Relaxed structures: P-3m1 CaMg2As2(10-11) on F-43m AlAs(110)

4 cells of CaMg2As2(10-11) on 6 of AlAs(110), with [11-2-3] along [1-10]; the film is strained by +1.8% and −3.9% in the plane and +0.6% along its normal. The learned potential PET-MAD placed the film on the substrate, for up to three pairs of terminations. DFT then relaxed up to 6 Å on each side of the interface, with the rest of the substrate held and the rest of the film rigid, and the same atoms of each slab alone.

The interface (54 Al, 102 As, 24 Ca and 48 Mg atoms), relaxed in r2SCAN+rVV10:
228
Lattice="-8.0146 0 0 -4.0073 -17.0016 0 0 0 50.4" pbc="T T F"
As -10.022 -12.921 6.792
As -6.015 -12.921 6.792
As -6.015 -7.254 6.792
As -2.008 -7.254 6.792
As -6.015 -1.587 6.792
As -2.008 -1.587 6.792
Al -8.018 -11.763 7.471
Al -4.011 -11.763 7.471
Al -8.018 -6.096 7.471
Al -4.011 -6.096 7.471
Al -8.018 -0.429 7.471
Al -4.011 -0.429 7.471
Al -10.018 -14.153 8.914
Al -6.01 -14.153 8.914
Al -6.01 -8.486 8.914
Al -2.003 -8.486 8.914
Al -6.01 -2.819 8.914
Al -2.003 -2.819 8.914
As -8.015 -15.576 9.027
As -4.008 -15.576 9.027
As -8.015 -9.909 9.027
As -4.008 -9.909 9.027
As -8.015 -4.242 9.027
As -4.008 -4.242 9.027
As -10.017 -12.779 10.99
As -6.01 -12.779 10.99
Al -8.013 -11.349 11.03
Al -4.006 -11.349 11.03
As -6.01 -7.112 10.99
As -2.003 -7.112 10.99
Al -8.013 -5.682 11.03
Al -4.006 -5.682 11.03
As -6.01 -1.445 10.99
As -2.003 -1.445 10.99
Al -8.013 -0.015 11.03
Al -4.006 -0.015 11.03
As -8.015 -15.585 13.013
As -4.007 -15.585 13.013
Al -10.018 -14.168 13.013
Al -6.011 -14.168 13.013
As -8.015 -9.918 13.013
As -4.007 -9.918 13.013
Al -6.011 -8.501 13.013
Al -2.004 -8.501 13.013
As -8.015 -4.25 13.013
As -4.007 -4.25 13.013
Al -6.011 -2.834 13.013
Al -2.004 -2.834 13.013
As -10.018 -12.751 15.016
As -6.011 -12.751 15.016
Al -8.015 -11.334 15.016
Al -4.007 -11.334 15.016
As -6.011 -7.084 15.016
As -2.004 -7.084 15.016
Al -8.015 -5.667 15.016
Al -4.007 -5.667 15.016
As -6.011 -1.417 15.016
As -2.004 -1.417 15.016
Al -4.007 0 15.016
Al 0 0 15.016
As -8.015 -15.585 17.02
As -4.007 -15.585 17.02
Al -10.018 -14.168 17.02
Al -6.011 -14.168 17.02
As -8.015 -9.918 17.02
As -4.007 -9.918 17.02
Al -6.011 -8.501 17.02
Al -2.004 -8.501 17.02
As -8.015 -4.25 17.02
As -4.007 -4.25 17.02
Al -6.011 -2.834 17.02
Al -2.004 -2.834 17.02
As -6.003 -12.782 19.032
Al -8.008 -11.352 19.001
Al -3.991 -11.348 19.007
As -6.027 -7.112 19.035
As -2 -7.095 19.011
Al -8.009 -5.654 19.05
Al -4.016 -5.7 18.978
As -6.019 -1.379 18.98
As -2.009 -1.36 18.951
Al -8.039 -16.979 19.063
Al -4.018 -16.97 19.072
As -10.017 -12.793 19.063
As -3.942 -4.171 20.878
Al -1.958 -2.767 20.923
Al -6.136 -14.291 20.985
As -7.98 -9.887 21.015
As -3.971 -9.892 21.03
As -7.953 -4.154 20.998
Al -5.959 -2.769 20.978
Al -10.14 -14.251 21.085
Al -9.946 -8.443 21.059
Al -5.946 -8.441 21.11
As -8.13 -15.684 21.173
As -4.105 -15.69 21.205
Al -8.281 -11.807 22.425
Al -4.173 -11.802 22.487
Al -3.794 -5.886 22.522
As -1.727 -7.004 23.009
Al -7.726 -5.51 23.024
As -2.123 -1.545 22.966
As -6.25 -12.945 23.054
As -5.802 -7.038 23.092
As -5.992 -1.65 23.091
As -10.231 -12.968 23.217
Al -8.036 -0.379 23.183
Al -4.124 -0.124 23.288
Mg -5.942 -15.256 25.024
Mg -1.397 -2.98 24.996
Mg -8.384 -7.5 25.246
Mg -7 -11.455 25.455
As -7.573 -4.803 25.53
As -8.267 -16.233 25.713
As -0.293 -0.237 25.751
As -6.409 -9.033 25.999
Ca -5.908 -2.099 25.972
Ca -10.713 -14.556 26.112
Ca -4.915 -6.435 26.07
As -5.176 -13.108 26.193
Ca -3.778 -10.485 26.401
As -3.471 -3.595 26.42
As -9.272 -12.04 26.569
As -2.457 -7.899 26.689
Mg -2.686 -1.039 26.949
Mg -1.754 -5.417 27.138
Mg -7.528 -13.841 27.229
Mg -8.637 -9.639 27.37
Mg -6.966 -4.568 28.429
Mg -7.915 -0.236 28.415
Mg -5.944 -8.825 28.566
Mg -4.849 -13.069 28.699
As -6.22 -2.092 29.142
As -5.228 -6.339 29.205
As -11.113 -14.883 29.253
As -4.177 -10.604 29.322
Ca -3.697 -3.641 29.428
Ca -8.697 -16.436 29.639
Ca -9.655 -12.154 29.558
Ca -2.692 -7.893 29.585
As -2.176 -0.92 29.628
As -9.185 -5.177 29.748
As -7.194 -13.757 29.838
As -8.194 -9.454 29.925
Mg -5.451 -15.508 30.527
Mg -6.453 -11.257 30.527
Mg -7.455 -7.007 30.527
Mg -8.456 -2.756 30.527
Mg -10.781 -14.701 31.855
Mg -3.768 -10.451 31.855
Mg -4.77 -6.201 31.855
Mg -5.772 -1.95 31.855
As -9.046 -16.505 32.587
As -10.047 -12.255 32.587
As -3.034 -8.004 32.587
As -4.036 -3.754 32.587
Ca -7.544 -13.813 32.856
Ca -8.546 -9.562 32.856
Ca -1.533 -5.312 32.856
Ca -2.535 -1.061 32.856
As -5.041 -15.366 33.132
As -6.043 -11.116 33.132
As -7.044 -6.865 33.132
As -8.046 -2.615 33.132
Mg -4.309 -12.918 33.867
Mg -5.311 -8.668 33.867
Mg -6.313 -4.417 33.867
Mg -7.315 -0.167 33.867
Mg -8.638 -16.362 35.194
Mg -9.64 -12.112 35.194
Mg -2.627 -7.861 35.194
Mg -3.629 -3.611 35.194
As -7.904 -13.915 35.927
As -8.906 -9.665 35.927
As -1.893 -5.415 35.927
As -2.895 -1.164 35.927
Ca -5.401 -15.473 36.196
Ca -6.403 -11.223 36.196
Ca -7.405 -6.973 36.196
Ca -8.406 -2.722 36.196
As -3.899 -12.776 36.472
As -4.901 -8.526 36.472
As -5.903 -4.276 36.472
As -6.905 -0.025 36.472
Mg -10.181 -14.579 37.206
Mg -3.168 -10.328 37.206
Mg -4.17 -6.078 37.206
Mg -5.172 -1.827 37.206
Mg -7.496 -13.772 38.534
Mg -8.498 -9.522 38.534
Mg -1.485 -5.272 38.534
Mg -2.487 -1.021 38.534
As -5.75 -15.578 39.215
As -6.751 -11.328 39.215
As -7.753 -7.077 39.215
As -0.74 -2.827 39.215
Ca -4.254 -12.881 39.526
Ca -5.256 -8.631 39.526
Ca -6.258 -4.38 39.526
Ca -7.259 -0.13 39.526
As -9.753 -14.415 39.824
As -2.74 -10.165 39.824
As -3.742 -5.914 39.824
As -4.744 -1.664 39.824
Mg -7.995 -16.21 40.557
Mg -8.997 -11.959 40.557
Mg -1.984 -7.709 40.557
Mg -2.986 -3.458 40.557
Mg -5.272 -15.41 41.801
Mg -6.274 -11.16 41.801
Mg -7.276 -6.909 41.801
Mg -8.277 -2.659 41.801
As -4.572 -12.971 42.602
As -5.574 -8.72 42.602
As -6.576 -4.47 42.602
As -7.578 -0.22 42.602
Ca -10.144 -14.534 42.814
Ca -3.131 -10.284 42.814
Ca -4.133 -6.034 42.814
Ca -5.135 -1.783 42.814
As -7.607 -16.044 43.191
As -8.609 -11.793 43.191
As -9.61 -7.543 43.191
As -2.598 -3.293 43.191
Mg -6.842 -13.593 43.633
Mg -7.844 -9.343 43.633
Mg -8.846 -5.093 43.633
Mg -1.833 -0.842 43.633

The strained slab of P-3m1 CaMg2As2(10-11) alone (48 As, 24 Ca and 48 Mg atoms), relaxed in r2SCAN+rVV10:
120
Lattice="-8.0146 0 0 -4.0073 -17.0016 0 0 0 32" pbc="T T F"
Mg -6.091 -15.685 6.9
Mg -7.093 -11.434 6.9
Mg -8.095 -7.184 6.9
Mg -1.082 -2.933 6.9
As -5.323 -13.232 7.325
As -6.325 -8.982 7.325
As -7.327 -4.732 7.325
As -0.314 -0.481 7.325
Ca -10.81 -14.74 7.735
Ca -3.798 -10.491 7.735
Ca -4.8 -6.24 7.735
Ca -5.801 -1.989 7.734
As -8.367 -16.31 7.905
As -9.368 -12.06 7.905
As -2.356 -7.809 7.905
As -3.358 -3.559 7.905
Mg -7.658 -13.871 8.707
Mg -8.66 -9.62 8.707
Mg -1.647 -5.37 8.707
Mg -2.649 -1.119 8.706
Mg -4.942 -13.063 9.966
Mg -5.944 -8.813 9.966
Mg -6.945 -4.562 9.966
Mg -7.947 -0.312 9.966
As -11.202 -14.859 10.708
As -4.189 -10.609 10.708
As -5.191 -6.359 10.708
As -6.193 -2.108 10.708
Ca -8.686 -16.399 10.993
Ca -9.687 -12.148 10.992
Ca -2.675 -7.898 10.992
Ca -3.676 -3.647 10.992
As -7.188 -13.7 11.295
As -8.19 -9.449 11.295
As -9.191 -5.199 11.295
As -2.179 -0.948 11.295
Mg -5.445 -15.503 11.997
Mg -6.447 -11.253 11.997
Mg -7.449 -7.002 11.997
Mg -8.45 -2.752 11.997
Mg -10.775 -14.697 13.325
Mg -3.762 -10.447 13.325
Mg -4.764 -6.196 13.325
Mg -5.766 -1.946 13.325
As -9.04 -16.5 14.057
As -10.041 -12.25 14.057
As -3.029 -8 14.057
As -4.03 -3.749 14.057
Ca -7.538 -13.808 14.327
Ca -8.54 -9.558 14.327
Ca -1.527 -5.307 14.327
Ca -2.529 -1.057 14.327
As -5.035 -15.361 14.603
As -6.037 -11.111 14.603
As -7.038 -6.861 14.603
As -8.04 -2.61 14.603
Mg -4.304 -12.913 15.337
Mg -5.305 -8.663 15.337
Mg -6.307 -4.413 15.337
Mg -7.309 -0.162 15.337
Mg -8.632 -16.358 16.665
Mg -9.634 -12.107 16.665
Mg -2.621 -7.857 16.665
Mg -3.623 -3.607 16.665
As -7.898 -13.911 17.397
As -8.9 -9.66 17.397
As -1.887 -5.41 17.397
As -2.889 -1.16 17.397
Ca -5.395 -15.469 17.666
Ca -6.397 -11.218 17.666
Ca -7.399 -6.968 17.666
Ca -8.401 -2.718 17.666
As -3.893 -12.772 17.942
As -4.895 -8.522 17.942
As -5.897 -4.271 17.942
As -6.899 -0.021 17.942
Mg -10.175 -14.574 18.676
Mg -3.162 -10.324 18.676
Mg -4.164 -6.073 18.676
Mg -5.166 -1.823 18.676
Mg -7.49 -13.768 20.004
Mg -8.492 -9.518 20.004
Mg -1.479 -5.267 20.004
Mg -2.481 -1.017 20.004
As -5.744 -15.573 20.686
As -6.745 -11.323 20.686
As -7.747 -7.073 20.686
As -0.734 -2.822 20.686
Ca -4.248 -12.877 20.996
Ca -5.25 -8.626 20.996
Ca -6.252 -4.376 20.996
Ca -7.253 -0.125 20.996
As -9.747 -14.411 21.294
As -2.734 -10.16 21.294
As -3.736 -5.91 21.294
As -4.738 -1.659 21.294
Mg -7.989 -16.205 22.027
Mg -8.991 -11.955 22.027
Mg -1.978 -7.704 22.027
Mg -2.98 -3.454 22.027
Mg -5.266 -15.405 23.271
Mg -6.268 -11.155 23.271
Mg -7.27 -6.905 23.271
Mg -8.271 -2.654 23.271
As -4.566 -12.966 24.072
As -5.568 -8.716 24.072
As -6.57 -4.466 24.072
As -7.572 -0.215 24.072
Ca -10.138 -14.53 24.284
Ca -3.125 -10.28 24.284
Ca -4.127 -6.029 24.284
Ca -5.129 -1.779 24.284
As -7.601 -16.039 24.661
As -8.603 -11.789 24.661
As -9.604 -7.539 24.661
As -2.592 -3.288 24.661
Mg -6.836 -13.589 25.103
Mg -7.838 -9.338 25.103
Mg -8.84 -5.088 25.103
Mg -1.827 -0.838 25.103
